Relaxed point defects in NiO2 (P-3m1)

Each is one defect in a periodic cell, named by the atoms that it adds and removes. Nearby atoms may have rearranged, and its site needn't be the most stable one. Unless it was free, the lattice is the bulk crystal's, which may come from another functional.

As in place of one O atom (AsNi24O47, charge +1, atomic moments summing to 1.9 μB), loosely relaxed in r2SCAN+rVV10:
72
Lattice="-8.3156 -4.801 0 0 -9.6021 0 -5.5438 0 8.6697" pbc="T T T"
O -6.914 -10.425 0.891
O -4.133 -10.399 0.919
O -8.3 -8.024 0.917
O -5.533 -8 0.923
O -2.743 -7.996 0.906
O -6.938 -5.597 0.892
O -4.165 -5.596 0.916
O -1.373 -5.626 0.904
O -5.55 -3.191 0.889
O -2.766 -3.211 0.93
O -1.354 -0.795 0.903
As -8.309 -12.767 2.105
O -9.57 -13.511 3.239
O -8.315 -11.295 3.276
O -7.031 -3.92 3.267
O -5.561 -11.199 3.449
O -9.714 -8.79 3.421
O -6.937 -8.786 3.418
O -4.189 -8.808 3.45
O -8.325 -6.389 3.43
O -5.544 -6.411 3.423
O -2.776 -6.399 3.438
O -4.153 -4.005 3.426
O -2.802 -1.605 3.448
Ni -8.328 -9.573 4.345
Ni -9.732 -11.98 4.41
Ni -11.095 -9.592 4.381
Ni -5.564 -9.597 4.395
Ni -9.721 -7.192 4.376
Ni -6.931 -7.194 4.371
Ni -4.168 -7.203 4.384
Ni -11.128 -4.81 4.401
Ni -8.323 -4.819 4.402
Ni -5.529 -4.811 4.364
Ni -6.919 -2.376 4.425
Ni -4.177 -2.402 4.395
O -11.086 -12.797 5.324
O -9.703 -10.394 5.324
O -6.968 -10.39 5.33
O -11.097 -7.996 5.328
O -8.324 -8.014 5.312
O -5.557 -7.991 5.329
O -9.704 -5.589 5.317
O -6.94 -5.594 5.315
O -4.152 -5.601 5.336
O -8.327 -3.195 5.341
O -5.567 -3.216 5.327
O -4.257 -0.844 5.38
O -10.978 -11.15 7.634
O -5.539 -1.701 7.647
O -12.476 -13.603 7.672
O -8.289 -11.211 7.699
O -12.453 -8.815 7.69
O -9.683 -8.797 7.696
O -6.909 -8.8 7.68
O -11.082 -6.411 7.688
O -8.359 -6.377 7.655
O -5.54 -6.418 7.672
O -9.688 -3.999 7.691
O -6.929 -4.014 7.698
Ni -12.454 -11.999 8.567
Ni -9.68 -11.995 8.635
Ni -11.059 -9.605 8.634
Ni -8.295 -9.604 8.631
Ni -5.534 -9.619 8.574
Ni -12.468 -7.22 8.633
Ni -9.699 -7.196 8.638
Ni -6.929 -7.201 8.58
Ni -11.084 -4.801 8.621
Ni -8.318 -4.804 8.64
Ni -5.532 -4.815 8.624
Ni -6.913 -2.421 8.644

As in place of one O atom (AsNi24O47, charge +3), loosely relaxed in r2SCAN+rVV10:
72
Lattice="-8.3156 -4.801 0 0 -9.6021 0 -5.5438 0 8.6697" pbc="T T T"
O -6.962 -10.468 0.863
O -4.136 -10.389 0.915
O -8.314 -8.023 0.913
O -5.542 -8 0.927
O -2.691 -7.997 0.858
O -1.351 -5.67 0.86
O -4.177 -5.589 0.912
O -6.973 -5.534 0.855
O -5.621 -3.196 0.862
O -2.771 -3.2 0.928
O -1.338 -0.733 0.857
As -8.318 -12.808 2.212
O -9.616 -13.552 3.385
O -8.314 -11.308 3.377
O -9.702 -8.8 3.434
O -6.929 -8.8 3.432
O -4.162 -8.801 3.435
O -5.543 -6.401 3.433
O -7.022 -3.952 3.381
O -4.155 -4 3.433
O -2.776 -1.598 3.437
O -5.56 -11.213 3.461
O -8.318 -6.382 3.461
O -2.755 -6.411 3.461
Ni -11.086 -9.595 4.386
Ni -8.316 -9.577 4.37
Ni -5.548 -9.597 4.386
Ni -9.712 -7.201 4.387
Ni -6.925 -7.201 4.384
Ni -4.163 -7.206 4.385
Ni -11.11 -4.812 4.377
Ni -5.525 -4.813 4.37
Ni -4.155 -2.406 4.387
Ni -9.73 -11.986 4.475
Ni -8.32 -4.834 4.477
Ni -6.904 -2.385 4.475
O -9.706 -10.387 5.35
O -6.931 -10.39 5.348
O -11.09 -8.001 5.328
O -8.321 -8.017 5.325
O -5.547 -8 5.324
O -6.924 -5.612 5.35
O -4.176 -5.589 5.323
O -5.532 -3.207 5.349
O -4.152 -0.796 5.33
O -11.104 -12.805 5.351
O -9.717 -5.613 5.355
O -8.318 -3.201 5.412
O -12.461 -13.603 7.571
O -11.023 -11.165 7.65
O -6.932 -8.806 7.571
O -8.372 -6.369 7.647
O -5.539 -6.394 7.575
O -5.539 -1.671 7.646
O -8.312 -11.216 7.695
O -12.458 -8.797 7.693
O -9.709 -8.796 7.692
O -11.084 -6.415 7.692
O -9.689 -3.993 7.694
O -6.938 -3.996 7.694
Ni -12.478 -12.005 8.463
Ni -5.541 -9.593 8.455
Ni -6.916 -7.208 8.461
Ni -9.696 -11.994 8.645
Ni -11.076 -9.602 8.643
Ni -8.301 -9.595 8.596
Ni -12.476 -7.209 8.64
Ni -9.703 -7.193 8.64
Ni -11.096 -4.794 8.596
Ni -8.323 -4.802 8.64
Ni -5.541 -4.813 8.598
Ni -6.921 -2.409 8.641

As in place of one O atom (AsNi24O47, atomic moments summing to 0.9 μB), loosely relaxed in r2SCAN+rVV10:
72
Lattice="-8.3156 -4.801 0 0 -9.6021 0 -5.5438 0 8.6697" pbc="T T T"
O -6.906 -10.425 0.89
O -4.132 -10.395 0.915
O -8.306 -8.028 0.921
O -5.538 -8.004 0.928
O -2.758 -7.994 0.9
O -6.944 -5.604 0.872
O -4.177 -5.597 0.918
O -1.389 -5.621 0.909
O -5.545 -3.193 0.881
O -2.772 -3.201 0.942
O -1.352 -0.796 0.883
As -8.298 -12.827 2.105
O -9.548 -13.538 3.221
O -8.303 -11.369 3.218
O -7.017 -3.963 3.272
O -5.558 -11.204 3.42
O -9.711 -8.77 3.423
O -6.947 -8.771 3.424
O -4.191 -8.805 3.422
O -8.322 -6.385 3.423
O -5.538 -6.41 3.393
O -2.769 -6.401 3.407
O -4.153 -4.004 3.394
O -2.809 -1.602 3.421
Ni -5.53 -4.81 4.319
Ni -9.726 -11.983 4.378
Ni -11.088 -9.589 4.354
Ni -8.325 -9.561 4.377
Ni -5.564 -9.6 4.371
Ni -9.715 -7.182 4.372
Ni -6.935 -7.19 4.368
Ni -4.167 -7.205 4.355
Ni -8.316 -4.824 4.405
Ni -6.917 -2.39 4.384
Ni -4.172 -2.401 4.367
Ni -2.816 -0.011 4.378
O -11.083 -12.791 5.296
O -9.706 -10.405 5.294
O -6.957 -10.415 5.3
O -11.098 -7.998 5.308
O -5.551 -7.996 5.309
O -9.712 -5.571 5.304
O -6.926 -5.582 5.308
O -4.186 -5.585 5.291
O -8.322 -3.193 5.325
O -5.564 -3.217 5.3
O -8.323 -7.894 5.357
O -4.258 -0.851 5.36
O -10.958 -11.136 7.617
O -8.405 -6.343 7.645
O -5.542 -1.749 7.621
O -12.469 -13.598 7.653
O -8.287 -11.21 7.689
O -12.458 -8.827 7.689
O -9.684 -8.791 7.685
O -6.915 -8.79 7.668
O -11.092 -6.415 7.679
O -5.542 -6.423 7.681
O -9.692 -3.991 7.688
O -6.936 -4.023 7.704
Ni -5.534 -9.637 8.533
Ni -12.433 -11.991 8.551
Ni -9.673 -11.991 8.63
Ni -11.055 -9.6 8.628
Ni -8.297 -9.601 8.621
Ni -12.474 -7.233 8.626
Ni -9.712 -7.192 8.634
Ni -6.948 -7.192 8.58
Ni -11.088 -4.802 8.61
Ni -8.331 -4.799 8.648
Ni -5.536 -4.822 8.633
Ni -6.916 -2.43 8.642

As in place of one O atom (AsNi24O47, charge +2, atomic moments summing to 0.9 μB), loosely relaxed in r2SCAN+rVV10:
72
Lattice="-8.3156 -4.801 0 0 -9.6021 0 -5.5438 0 8.6697" pbc="T T T"
O -6.936 -10.446 0.867
O -4.137 -10.394 0.91
O -8.315 -8.032 0.913
O -5.541 -8.009 0.927
O -2.72 -8 0.863
O -1.367 -5.659 0.867
O -6.963 -5.573 0.879
O -4.176 -5.597 0.917
O -5.59 -3.195 0.879
O -2.77 -3.206 0.929
O -1.356 -0.78 0.866
As -8.301 -12.804 2.183
O -9.585 -13.539 3.329
O -8.308 -11.322 3.343
O -9.702 -8.787 3.434
O -6.925 -8.786 3.43
O -4.17 -8.793 3.431
O -5.541 -6.393 3.434
O -4.155 -3.997 3.433
O -7.026 -3.943 3.351
O -2.78 -1.601 3.427
O -5.561 -11.206 3.456
O -8.317 -6.378 3.453
O -2.756 -6.403 3.467
Ni -11.083 -9.586 4.389
Ni -8.318 -9.567 4.373
Ni -5.552 -9.591 4.385
Ni -2.796 -9.605 4.362
Ni -9.711 -7.19 4.384
Ni -6.927 -7.192 4.384
Ni -4.163 -7.202 4.387
Ni -5.529 -4.803 4.368
Ni -4.158 -2.4 4.384
Ni -9.733 -11.979 4.475
Ni -8.319 -4.823 4.459
Ni -6.907 -2.381 4.463
O -11.112 -12.816 5.344
O -9.698 -10.365 5.348
O -6.936 -10.386 5.342
O -11.09 -7.99 5.327
O -8.32 -7.989 5.332
O -5.55 -7.996 5.326
O -9.721 -5.593 5.338
O -6.926 -5.601 5.347
O -4.179 -5.581 5.325
O -5.535 -3.2 5.347
O -4.154 -0.792 5.326
O -8.319 -3.197 5.399
O -12.475 -13.609 7.624
O -11.007 -11.166 7.635
O -6.92 -8.819 7.61
O -8.401 -6.358 7.632
O -5.533 -6.411 7.61
O -5.536 -1.692 7.639
O -8.308 -11.223 7.687
O -12.457 -8.808 7.686
O -9.7 -8.795 7.685
O -11.095 -6.414 7.693
O -9.699 -3.998 7.695
O -6.938 -4.015 7.69
Ni -12.458 -11.997 8.506
Ni -5.546 -9.627 8.511
Ni -6.928 -7.211 8.496
Ni -9.688 -11.998 8.638
Ni -11.066 -9.602 8.631
Ni -8.302 -9.605 8.602
Ni -12.475 -7.225 8.639
Ni -9.708 -7.194 8.634
Ni -11.098 -4.801 8.615
Ni -8.331 -4.808 8.636
Ni -5.54 -4.821 8.605
Ni -6.924 -2.428 8.633

Sb in place of one O atom (Ni24O47Sb, charge -1, atomic moments summing to 3.8 μB), loosely relaxed in r2SCAN+rVV10:
72
Lattice="-8.3156 -4.801 0 0 -9.6021 0 -5.5438 0 8.6697" pbc="T T T"
O -6.922 -10.429 0.847
O -6.96 -5.584 0.847
O -5.574 -3.18 0.847
O -1.356 -0.787 0.848
O -4.133 -10.387 0.896
O -8.313 -8.026 0.891
O -5.543 -7.996 0.913
O -2.737 -7.982 0.863
O -4.182 -5.578 0.898
O -1.384 -5.621 0.856
O -2.781 -3.198 0.915
Sb -8.278 -12.732 2.051
O -9.56 -13.615 3.287
O -8.326 -11.232 3.34
O -6.975 -4.006 3.348
O -9.726 -8.785 3.38
O -6.913 -8.785 3.381
O -4.189 -8.819 3.434
O -8.312 -6.393 3.406
O -5.529 -6.426 3.391
O -4.154 -4.023 3.406
O -2.81 -1.607 3.425
O -5.596 -11.237 3.51
O -2.735 -6.432 3.495
Ni -8.32 -9.552 4.328
Ni -9.715 -7.193 4.341
Ni -6.921 -7.203 4.34
Ni -5.512 -4.832 4.348
Ni -11.072 -9.592 4.373
Ni -5.569 -9.604 4.394
Ni -4.163 -7.227 4.382
Ni -8.303 -4.83 4.416
Ni -4.171 -2.425 4.394
Ni -2.809 -0.026 4.39
Ni -9.732 -11.992 4.53
Ni -6.906 -2.388 4.56
O -11.076 -7.993 5.304
O -8.317 -7.997 5.281
O -5.562 -7.996 5.309
O -9.687 -5.613 5.313
O -6.919 -5.626 5.322
O -4.162 -5.603 5.315
O -11.147 -12.868 5.365
O -9.672 -10.266 5.356
O -6.986 -10.291 5.364
O -5.473 -3.309 5.371
O -8.324 -3.233 5.413
O -4.265 -0.866 5.381
O -12.476 -13.604 7.601
O -10.954 -11.122 7.587
O -6.929 -8.791 7.611
O -5.544 -6.397 7.601
O -8.434 -6.33 7.605
O -5.55 -1.747 7.596
O -8.299 -11.207 7.668
O -12.448 -8.809 7.667
O -9.693 -8.772 7.674
O -11.098 -6.408 7.666
O -9.703 -3.982 7.666
O -6.944 -4.012 7.669
Ni -12.451 -11.987 8.48
Ni -5.543 -9.621 8.491
Ni -6.942 -7.186 8.501
Ni -9.685 -11.981 8.61
Ni -11.058 -9.592 8.611
Ni -8.299 -9.591 8.591
Ni -12.479 -7.222 8.608
Ni -9.713 -7.179 8.62
Ni -11.101 -4.792 8.584
Ni -8.339 -4.792 8.614
Ni -5.54 -4.811 8.583
Ni -6.923 -2.422 8.614

Sb in place of one O atom (Ni24O47Sb, charge +1, atomic moments summing to 1.9 μB), loosely relaxed in r2SCAN+rVV10:
72
Lattice="-8.3156 -4.801 0 0 -9.6021 0 -5.5438 0 8.6697" pbc="T T T"
O -6.946 -10.458 0.839
O -2.716 -8.001 0.839
O -1.363 -5.661 0.84
O -6.962 -5.576 0.84
O -5.595 -3.198 0.842
O -1.351 -0.77 0.842
O -4.131 -10.393 0.888
O -8.314 -8.042 0.887
O -5.541 -8.01 0.91
O -4.182 -5.595 0.892
O -2.773 -3.208 0.915
Sb -8.337 -12.776 1.947
O -9.647 -13.562 3.403
O -8.316 -11.259 3.407
O -9.7 -8.788 3.44
O -6.929 -8.786 3.439
O -4.177 -8.794 3.437
O -5.536 -6.398 3.435
O -6.986 -3.964 3.398
O -4.149 -3.999 3.437
O -2.787 -1.592 3.438
O -5.564 -11.206 3.459
O -8.317 -6.374 3.452
O -2.754 -6.404 3.461
Ni -11.083 -9.59 4.391
Ni -8.316 -9.571 4.385
Ni -5.551 -9.592 4.393
Ni -9.712 -7.19 4.384
Ni -6.926 -7.191 4.385
Ni -4.161 -7.2 4.39
Ni -11.111 -4.802 4.383
Ni -5.531 -4.804 4.376
Ni -4.16 -2.399 4.389
Ni -9.724 -11.983 4.466
Ni -8.317 -4.817 4.456
Ni -6.912 -2.386 4.462
O -11.09 -7.993 5.33
O -8.321 -7.969 5.338
O -5.548 -7.994 5.33
O -9.715 -5.598 5.344
O -6.927 -5.6 5.349
O -4.156 -5.595 5.334
O -5.537 -3.207 5.348
O -4.179 -0.805 5.343
O -11.101 -12.801 5.353
O -9.699 -10.383 5.353
O -6.935 -10.391 5.353
O -8.319 -3.197 5.4
O -12.467 -13.615 7.569
O -10.951 -11.135 7.585
O -6.925 -8.816 7.565
O -5.539 -6.41 7.561
O -8.442 -6.336 7.589
O -5.542 -1.762 7.586
O -8.299 -11.224 7.667
O -12.452 -8.818 7.66
O -9.702 -8.792 7.663
O -11.098 -6.421 7.665
O -9.696 -3.993 7.668
O -6.947 -4.017 7.666
Ni -12.449 -12 8.446
Ni -6.944 -7.202 8.442
Ni -5.54 -9.634 8.454
Ni -9.686 -11.993 8.614
Ni -11.063 -9.607 8.61
Ni -8.298 -9.604 8.57
Ni -12.48 -7.233 8.61
Ni -9.712 -7.191 8.611
Ni -11.099 -4.803 8.573
Ni -8.337 -4.808 8.614
Ni -5.54 -4.826 8.566
Ni -6.919 -2.431 8.613

Sb in place of one O atom (Ni24O47Sb, charge +3), loosely relaxed in r2SCAN+rVV10:
72
Lattice="-8.3156 -4.801 0 0 -9.6021 0 -5.5438 0 8.6697" pbc="T T T"
O -6.978 -10.503 0.814
O -2.656 -7.994 0.812
O -1.335 -5.703 0.815
O -6.996 -5.506 0.81
O -5.661 -3.194 0.815
O -1.32 -0.703 0.812
O -4.129 -10.384 0.898
O -8.315 -8.035 0.896
O -5.544 -8.001 0.922
O -4.187 -5.585 0.898
O -2.773 -3.2 0.925
Sb -8.316 -12.808 2.071
O -9.651 -13.57 3.489
O -8.312 -11.265 3.483
O -5.571 -11.22 3.49
O -9.695 -8.798 3.458
O -6.932 -8.799 3.457
O -4.158 -8.804 3.459
O -8.318 -6.366 3.49
O -5.539 -6.396 3.458
O -2.74 -6.416 3.491
O -6.984 -3.974 3.487
O -4.157 -4.005 3.459
O -2.778 -1.593 3.461
Ni -11.081 -9.595 4.408
Ni -8.314 -9.573 4.412
Ni -5.549 -9.598 4.406
Ni -9.711 -7.196 4.407
Ni -6.925 -7.197 4.404
Ni -4.158 -7.205 4.405
Ni -11.113 -4.812 4.419
Ni -5.521 -4.815 4.415
Ni -4.156 -2.407 4.408
Ni -9.725 -11.985 4.53
Ni -8.319 -4.83 4.531
Ni -6.904 -2.387 4.529
O -11.088 -8 5.346
O -8.321 -8 5.347
O -5.545 -7.999 5.339
O -4.159 -5.594 5.348
O -11.113 -12.803 5.391
O -9.708 -10.373 5.392
O -6.923 -10.379 5.388
O -9.725 -5.621 5.395
O -6.917 -5.621 5.391
O -5.517 -3.208 5.391
O -4.16 -0.803 5.352
O -8.316 -3.2 5.47
O -12.446 -13.617 7.484
O -6.953 -8.816 7.484
O -5.54 -6.376 7.487
O -11.001 -11.154 7.621
O -8.396 -6.356 7.62
O -5.542 -1.699 7.618
O -8.314 -11.224 7.684
O -12.453 -8.794 7.679
O -9.718 -8.792 7.679
O -11.086 -6.423 7.68
O -9.684 -3.992 7.684
O -6.946 -3.993 7.683
Ni -12.481 -12.008 8.361
Ni -5.543 -9.592 8.355
Ni -6.916 -7.209 8.361
Ni -9.695 -11.992 8.633
Ni -11.073 -9.603 8.63
Ni -8.3 -9.593 8.56
Ni -12.479 -7.214 8.628
Ni -9.706 -7.19 8.629
Ni -11.103 -4.793 8.56
Ni -8.328 -4.803 8.632
Ni -5.542 -4.82 8.56
Ni -6.922 -2.413 8.631

Sb in place of one O atom (Ni24O47Sb, atomic moments summing to 2.8 μB), loosely relaxed in r2SCAN+rVV10:
72
Lattice="-8.3156 -4.801 0 0 -9.6021 0 -5.5438 0 8.6697" pbc="T T T"
O -6.956 -5.574 0.839
O -1.374 -5.628 0.849
O -5.575 -3.182 0.847
O -6.925 -10.436 0.852
O -4.122 -10.384 0.901
O -8.305 -8.027 0.896
O -5.535 -7.994 0.916
O -2.723 -7.98 0.854
O -4.178 -5.581 0.894
O -2.771 -3.198 0.921
O -1.34 -0.766 0.85
Sb -8.249 -12.77 2.01
O -9.597 -13.541 3.349
O -8.359 -11.248 3.346
O -9.728 -8.789 3.394
O -6.938 -8.792 3.41
O -4.187 -8.826 3.445
O -8.329 -6.384 3.432
O -5.547 -6.435 3.398
O -2.766 -6.421 3.429
O -6.985 -4.007 3.361
O -4.155 -4.016 3.409
O -2.812 -1.601 3.445
O -5.594 -11.233 3.515
Ni -8.331 -9.571 4.341
Ni -5.523 -4.831 4.348
Ni -9.724 -11.988 4.434
Ni -11.089 -9.603 4.358
Ni -5.573 -9.604 4.405
Ni -9.724 -7.198 4.362
Ni -6.932 -7.202 4.36
Ni -4.167 -7.219 4.367
Ni -11.129 -4.82 4.408
Ni -8.318 -4.827 4.44
Ni -4.173 -2.424 4.404
Ni -6.904 -2.388 4.554
O -11.094 -12.797 5.339
O -9.713 -10.385 5.323
O -11.083 -8.016 5.313
O -8.331 -8.009 5.299
O -5.556 -7.991 5.317
O -9.712 -5.61 5.334
O -6.924 -5.622 5.331
O -4.168 -5.606 5.302
O -6.991 -10.311 5.368
O -5.477 -3.309 5.372
O -8.335 -3.207 5.401
O -4.258 -0.858 5.388
O -12.459 -13.599 7.583
O -10.943 -11.118 7.594
O -6.924 -8.792 7.596
O -5.534 -6.392 7.592
O -8.43 -6.327 7.599
O -5.543 -1.753 7.595
O -8.29 -11.208 7.677
O -12.44 -8.81 7.673
O -9.691 -8.78 7.674
O -11.092 -6.411 7.665
O -9.693 -3.978 7.67
O -6.939 -4.004 7.673
Ni -12.439 -11.983 8.467
Ni -5.534 -9.622 8.465
Ni -6.938 -7.183 8.483
Ni -9.676 -11.979 8.617
Ni -11.051 -9.593 8.62
Ni -8.291 -9.589 8.589
Ni -12.472 -7.222 8.611
Ni -9.707 -7.179 8.616
Ni -11.092 -4.791 8.578
Ni -8.332 -4.791 8.616
Ni -5.534 -4.81 8.583
Ni -6.913 -2.42 8.623

Sb in place of one O atom (Ni24O47Sb, charge +2, atomic moments summing to 0.9 μB), loosely relaxed in r2SCAN+rVV10:
72
Lattice="-8.3156 -4.801 0 0 -9.6021 0 -5.5438 0 8.6697" pbc="T T T"
O -6.953 -10.463 0.819
O -2.682 -8.004 0.816
O -1.344 -5.693 0.821
O -6.983 -5.55 0.835
O -5.624 -3.194 0.836
O -1.351 -0.76 0.821
O -4.131 -10.39 0.889
O -8.316 -8.045 0.886
O -5.539 -8.007 0.912
O -4.187 -5.593 0.893
O -2.774 -3.212 0.916
Sb -8.308 -12.792 1.982
O -9.645 -13.56 3.431
O -8.313 -11.26 3.434
O -9.698 -8.792 3.44
O -6.93 -8.792 3.438
O -4.166 -8.795 3.441
O -5.538 -6.395 3.437
O -6.988 -3.965 3.43
O -4.154 -3.997 3.44
O -2.781 -1.59 3.439
O -5.567 -11.209 3.467
O -8.318 -6.369 3.461
O -2.748 -6.407 3.47
Ni -11.083 -9.589 4.392
Ni -8.314 -9.572 4.387
Ni -5.55 -9.592 4.391
Ni -9.712 -7.191 4.386
Ni -6.925 -7.192 4.386
Ni -4.161 -7.198 4.391
Ni -11.11 -4.802 4.386
Ni -5.526 -4.806 4.385
Ni -4.158 -2.4 4.391
Ni -9.724 -11.98 4.49
Ni -8.319 -4.822 4.484
Ni -6.907 -2.382 4.489
O -11.089 -7.993 5.33
O -8.321 -7.991 5.329
O -5.548 -7.994 5.327
O -4.162 -5.589 5.333
O -4.159 -0.794 5.334
O -11.107 -12.801 5.363
O -9.702 -10.372 5.363
O -6.928 -10.381 5.364
O -9.722 -5.606 5.359
O -6.922 -5.609 5.36
O -8.318 -3.197 5.425
O -5.527 -3.205 5.36
O -12.473 -13.61 7.546
O -6.941 -8.827 7.519
O -5.537 -6.396 7.518
O -10.958 -11.141 7.588
O -8.424 -6.347 7.595
O -5.539 -1.753 7.589
O -8.309 -11.233 7.667
O -12.45 -8.806 7.661
O -9.707 -8.79 7.66
O -11.095 -6.42 7.673
O -9.696 -3.997 7.677
O -6.95 -4.016 7.665
Ni -12.461 -11.987 8.409
Ni -5.559 -9.63 8.414
Ni -6.943 -7.206 8.376
Ni -9.692 -11.995 8.62
Ni -11.062 -9.604 8.609
Ni -8.304 -9.606 8.556
Ni -12.482 -7.226 8.616
Ni -9.71 -7.193 8.616
Ni -11.11 -4.798 8.572
Ni -8.334 -4.811 8.619
Ni -5.542 -4.824 8.554
Ni -6.922 -2.433 8.612

Bi in place of one Ni atom (BiNi23O48, charge +1), loosely relaxed in r2SCAN+rVV10:
72
Lattice="-8.3156 -4.801 0 0 -9.6021 0 -5.5438 0 8.6697" pbc="T T T"
Ni -6.916 -11.941 0.007
Ni -2.84 -9.621 0.002
Ni -1.406 -7.14 0.006
Ni -5.484 -4.821 0.001
Ni -1.437 -2.449 0.002
Bi -8.318 -4.801 0.717
O -4.244 -10.426 0.88
O -6.911 -10.321 0.882
O -5.487 -8.061 0.876
O -8.319 -8.023 0.943
O -2.799 -7.992 0.943
O -4.08 -5.627 0.877
O -1.413 -5.522 0.882
O -2.836 -3.262 0.881
O -5.527 -3.193 0.946
O -6.581 -5.807 1.148
O -8.32 -12.4 1.158
O -1.743 -1.005 1.151
O -9.676 -13.616 3.378
O -8.309 -11.183 3.406
O -5.54 -11.202 3.404
O -9.694 -8.798 3.399
O -6.923 -8.797 3.401
O -4.152 -8.802 3.401
O -8.309 -6.376 3.383
O -5.525 -6.405 3.409
O -2.765 -6.4 3.396
O -6.944 -4.009 3.385
O -4.155 -3.998 3.399
O -2.782 -1.61 3.408
Ni -9.693 -11.998 4.337
Ni -6.93 -11.994 4.344
Ni -11.083 -9.599 4.341
Ni -5.54 -9.599 4.349
Ni -9.701 -7.198 4.341
Ni -6.918 -7.197 4.343
Ni -11.084 -4.806 4.34
Ni -5.537 -4.802 4.343
Ni -8.309 -9.594 4.353
Ni -4.148 -7.202 4.351
Ni -8.312 -4.798 4.371
Ni -4.158 -2.401 4.356
O -11.075 -12.807 5.28
O -9.701 -10.406 5.289
O -6.923 -10.404 5.298
O -11.075 -8 5.294
O -8.309 -7.988 5.286
O -5.543 -7.997 5.297
O -9.702 -5.602 5.298
O -6.921 -5.598 5.298
O -4.156 -5.593 5.292
O -8.316 -3.191 5.298
O -5.551 -3.201 5.289
O -4.15 -0.791 5.296
O -11.113 -11.233 7.641
O -12.486 -8.771 7.64
O -9.669 -8.813 7.637
O -8.293 -6.43 7.638
O -9.738 -4.01 7.641
O -6.922 -3.97 7.641
O -8.335 -11.215 7.693
O -11.073 -6.414 7.689
O -5.545 -6.385 7.697
O -12.484 -13.607 7.884
O -6.926 -8.807 7.885
O -5.548 -1.592 7.884
Ni -9.731 -12.02 8.604
Ni -11.091 -9.604 8.558
Ni -9.679 -7.218 8.598
Ni -8.318 -4.803 8.559
Ni -5.547 -4.773 8.606
Ni -12.43 -7.25 8.669

Bi in place of one Ni atom (BiNi23O48, charge -1), relaxed in r2SCAN+rVV10:
72
Lattice="-8.3156 -4.801 0 0 -9.6021 0 -5.5438 0 8.6697" pbc="T T T"
O -4.273 -10.43 0.822
O -6.91 -10.3 0.827
O -5.48 -8.081 0.82
O -4.064 -5.63 0.823
O -1.426 -5.498 0.829
O -2.856 -3.277 0.824
O -8.324 -8.016 0.904
O -2.8 -7.998 0.908
O -5.535 -3.196 0.91
O -8.328 -12.296 1.123
O -6.495 -5.86 1.108
O -1.839 -1.055 1.107
Bi -8.323 -4.809 1.168
O -9.669 -13.617 3.393
O -8.306 -11.18 3.432
O -5.536 -11.196 3.425
O -9.693 -8.795 3.411
O -6.909 -8.799 3.417
O -4.148 -8.801 3.425
O -8.302 -6.369 3.392
O -5.507 -6.406 3.438
O -2.762 -6.397 3.415
O -6.941 -4.01 3.402
O -4.148 -3.996 3.421
O -2.788 -1.611 3.438
Ni -9.687 -11.995 4.362
Ni -11.077 -9.598 4.361
Ni -8.303 -9.59 4.367
Ni -5.532 -9.597 4.377
Ni -9.698 -7.2 4.36
Ni -6.905 -7.199 4.366
Ni -4.138 -7.202 4.378
Ni -11.08 -4.808 4.368
Ni -8.305 -4.798 4.4
Ni -5.529 -4.803 4.371
Ni -6.924 -2.389 4.369
Ni -4.156 -2.401 4.383
O -11.059 -12.813 5.303
O -9.693 -10.392 5.311
O -6.92 -10.389 5.324
O -11.079 -8.006 5.32
O -8.298 -7.985 5.295
O -5.523 -8.006 5.331
O -9.693 -5.606 5.318
O -6.917 -5.6 5.321
O -4.135 -5.597 5.32
O -8.308 -3.194 5.321
O -5.552 -3.202 5.311
O -4.153 -0.796 5.329
O -11.126 -11.252 7.585
O -8.34 -11.215 7.647
O -12.507 -8.763 7.582
O -9.665 -8.804 7.58
O -11.081 -6.413 7.645
O -8.297 -6.448 7.584
O -9.759 -4.004 7.584
O -6.917 -3.964 7.584
O -5.552 -6.387 7.657
O -12.562 -13.647 7.962
O -6.862 -8.845 7.958
O -5.555 -1.511 7.957
Ni -11.098 -9.606 8.488
Ni -8.324 -4.805 8.492
Ni -9.745 -12.024 8.553
Ni -8.377 -9.628 8.638
Ni -12.436 -7.233 8.637
Ni -9.677 -7.224 8.552
Ni -6.943 -7.148 8.649
Ni -11.046 -4.829 8.64
Ni -5.553 -4.764 8.557
Ni -6.987 -2.433 8.639
Ni -12.481 -11.949 8.651
